Relaxed structures: F-43m ZnTe(110) on Pnnm RuSb2(010)

3 cells of ZnTe(110) on 4 of RuSb2(010), with [001] along [100]; the film is strained by −0.8% and −2.1% in the plane and +1.3% along its normal. The learned potential PET-MAD placed the film on the substrate, for up to three pairs of terminations. DFT then relaxed up to 6 Å on each side of the interface, with the rest of the substrate held and the rest of the film rigid, and the same atoms of each slab alone.

The interface (28 Ru, 56 Sb, 27 Te and 27 Zn atoms), relaxed in r2SCAN+rVV10:
138
Lattice="0 5.9599 0 -12.8049 0 0 0 0 56" pbc="T T F"
Sb -11.205 4.1 7.265
Sb -8.004 4.1 7.265
Sb -4.803 4.1 7.265
Sb -1.602 4.1 7.265
Ru -9.602 5.875 8.404
Ru -6.401 5.875 8.404
Ru -3.2 5.875 8.404
Ru 0.001 5.875 8.404
Sb -11.202 1.877 9.18
Sb -8 1.877 9.18
Sb -4.799 1.877 9.18
Sb -1.598 1.877 9.18
Sb -9.605 4.862 10.707
Sb -6.404 4.862 10.707
Sb -3.203 4.862 10.707
Sb -0.002 4.862 10.707
Ru -11.207 2.97 11.622
Ru -8.006 2.97 11.622
Ru -4.805 2.97 11.622
Ru -1.604 2.97 11.622
Sb -9.604 1.085 12.574
Sb -6.403 1.085 12.574
Sb -3.201 1.085 12.574
Sb 0 1.085 12.574
Sb -11.204 4.065 14.026
Sb -8.003 4.065 14.026
Sb -4.802 4.065 14.026
Sb -1.601 4.065 14.026
Ru -9.604 0 14.974
Ru -6.403 0 14.974
Ru -3.201 0 14.974
Ru 0 0 14.974
Sb -11.204 1.895 15.922
Sb -8.003 1.895 15.922
Sb -4.802 1.895 15.922
Sb -1.601 1.895 15.922
Sb -9.604 4.875 17.374
Sb -6.403 4.875 17.374
Sb -3.201 4.875 17.374
Sb 0 4.875 17.374
Ru -11.204 2.98 18.323
Ru -8.003 2.98 18.323
Ru -4.802 2.98 18.323
Ru -1.601 2.98 18.323
Sb -9.604 1.085 19.27
Sb -6.403 1.085 19.27
Sb -3.201 1.085 19.27
Sb 0 1.085 19.27
Sb -11.204 4.065 20.723
Sb -8.003 4.065 20.723
Sb -4.802 4.065 20.723
Sb -1.601 4.065 20.723
Ru -9.604 0 21.671
Ru -6.403 0 21.671
Ru -3.201 0 21.671
Ru 0 0 21.671
Sb -11.204 1.895 22.619
Sb -8.003 1.895 22.619
Sb -4.802 1.895 22.619
Sb -1.601 1.895 22.619
Sb -9.604 4.875 24.071
Sb -6.403 4.875 24.071
Sb -3.201 4.875 24.071
Sb 0 4.875 24.071
Ru -11.217 2.981 25.001
Ru -7.99 2.981 25.001
Ru -4.796 2.991 25.033
Ru -1.607 2.991 25.033
Sb -9.604 1.102 25.91
Sb -6.395 1.091 25.971
Sb -3.202 1.093 25.999
Sb -0.007 1.091 25.971
Sb -11.197 4.061 27.378
Sb -8.011 4.064 27.378
Sb -4.818 4.112 27.445
Sb -1.585 4.113 27.446
Ru -9.607 0.037 28.185
Ru -12.704 0.057 28.332
Ru -6.497 0.058 28.335
Ru -3.208 0.079 28.415
Sb -11.119 1.921 29.273
Sb -8.091 1.921 29.268
Sb -4.879 1.922 29.276
Sb -1.524 1.918 29.271
Te -11.893 5.057 30.984
Te -7.301 5.059 30.986
Zn -9.594 3.588 31.136
Te -3.197 5.087 31.057
Zn -5.223 3.469 31.361
Zn -1.171 3.468 31.355
Zn -11.746 0.54 33.201
Zn -7.451 0.541 33.203
Zn -3.196 0.521 33.29
Te -9.598 2.068 33.283
Te -5.322 2.024 33.472
Te -1.07 2.025 33.469
Te -11.704 5.059 35.449
Te -7.492 5.058 35.449
Zn -9.598 3.5 35.497
Te -3.195 5.029 35.494
Zn -5.355 3.569 35.567
Zn -1.036 3.568 35.566
Zn -11.732 0.532 37.678
Zn -7.464 0.532 37.678
Zn -3.196 0.532 37.678
Te -9.598 2.043 37.678
Te -5.33 2.043 37.678
Te -1.061 2.043 37.678
Zn -9.598 3.512 39.857
Zn -5.33 3.512 39.857
Zn -1.062 3.512 39.857
Te -11.732 5.023 39.857
Te -7.464 5.023 39.857
Te -3.196 5.023 39.857
Zn -11.732 0.532 42.035
Zn -7.464 0.532 42.035
Zn -3.196 0.532 42.035
Te -9.598 2.043 42.035
Te -5.33 2.043 42.035
Te -1.061 2.043 42.035
Zn -9.598 3.524 44.179
Zn -5.329 3.524 44.179
Zn -1.061 3.524 44.179
Te -11.732 5.043 44.23
Te -7.463 5.043 44.23
Te -3.195 5.043 44.23
Te -9.601 2.036 46.346
Te -5.333 2.036 46.346
Te -1.065 2.036 46.346
Zn -11.735 0.509 46.472
Zn -7.466 0.509 46.472
Zn -3.198 0.509 46.472
Zn -9.604 3.981 48.029
Zn -5.336 3.981 48.029
Zn -1.067 3.981 48.029
Te -11.736 5.2 48.771
Te -7.468 5.2 48.771
Te -3.2 5.2 48.771

The strained slab of F-43m ZnTe(110) alone (27 Te and 27 Zn atoms), relaxed in r2SCAN+rVV10:
54
Lattice="0 5.9599 0 -12.8049 0 0 0 0 32" pbc="T T F"
Te -11.738 5.161 7.085
Te -7.47 5.161 7.085
Te -3.203 5.161 7.085
Zn -9.606 3.949 7.829
Zn -5.338 3.949 7.829
Zn -1.069 3.949 7.83
Zn -11.733 0.473 9.383
Zn -7.465 0.473 9.383
Zn -3.196 0.473 9.383
Te -9.6 2.001 9.511
Te -5.332 2 9.512
Te -1.063 2.001 9.512
Te -11.732 5.006 11.625
Te -7.464 5.006 11.625
Te -3.196 5.005 11.625
Zn -9.597 3.489 11.678
Zn -5.329 3.489 11.678
Zn -1.06 3.489 11.678
Zn -11.731 0.492 13.823
Zn -7.463 0.492 13.823
Zn -3.194 0.492 13.823
Te -9.597 2.003 13.823
Te -5.328 2.003 13.823
Te -1.06 2.003 13.823
Zn -9.597 3.472 16.001
Zn -5.328 3.472 16.001
Zn -1.06 3.472 16.001
Te -11.731 4.983 16.001
Te -7.462 4.983 16.001
Te -3.194 4.983 16.001
Zn -11.731 0.492 18.18
Zn -7.463 0.492 18.18
Zn -3.194 0.492 18.18
Te -9.597 2.003 18.18
Te -5.328 2.003 18.18
Te -1.06 2.003 18.18
Zn -9.596 3.484 20.324
Zn -5.328 3.484 20.324
Zn -1.06 3.484 20.324
Te -11.73 5.002 20.375
Te -7.462 5.002 20.375
Te -3.194 5.002 20.375
Te -9.6 1.996 22.491
Te -5.331 1.996 22.491
Te -1.063 1.996 22.491
Zn -11.733 0.469 22.617
Zn -7.465 0.469 22.617
Zn -3.197 0.469 22.617
Zn -9.603 3.941 24.173
Zn -5.334 3.941 24.173
Zn -1.066 3.941 24.173
Te -11.735 5.16 24.915
Te -7.466 5.16 24.915
Te -3.198 5.16 24.915
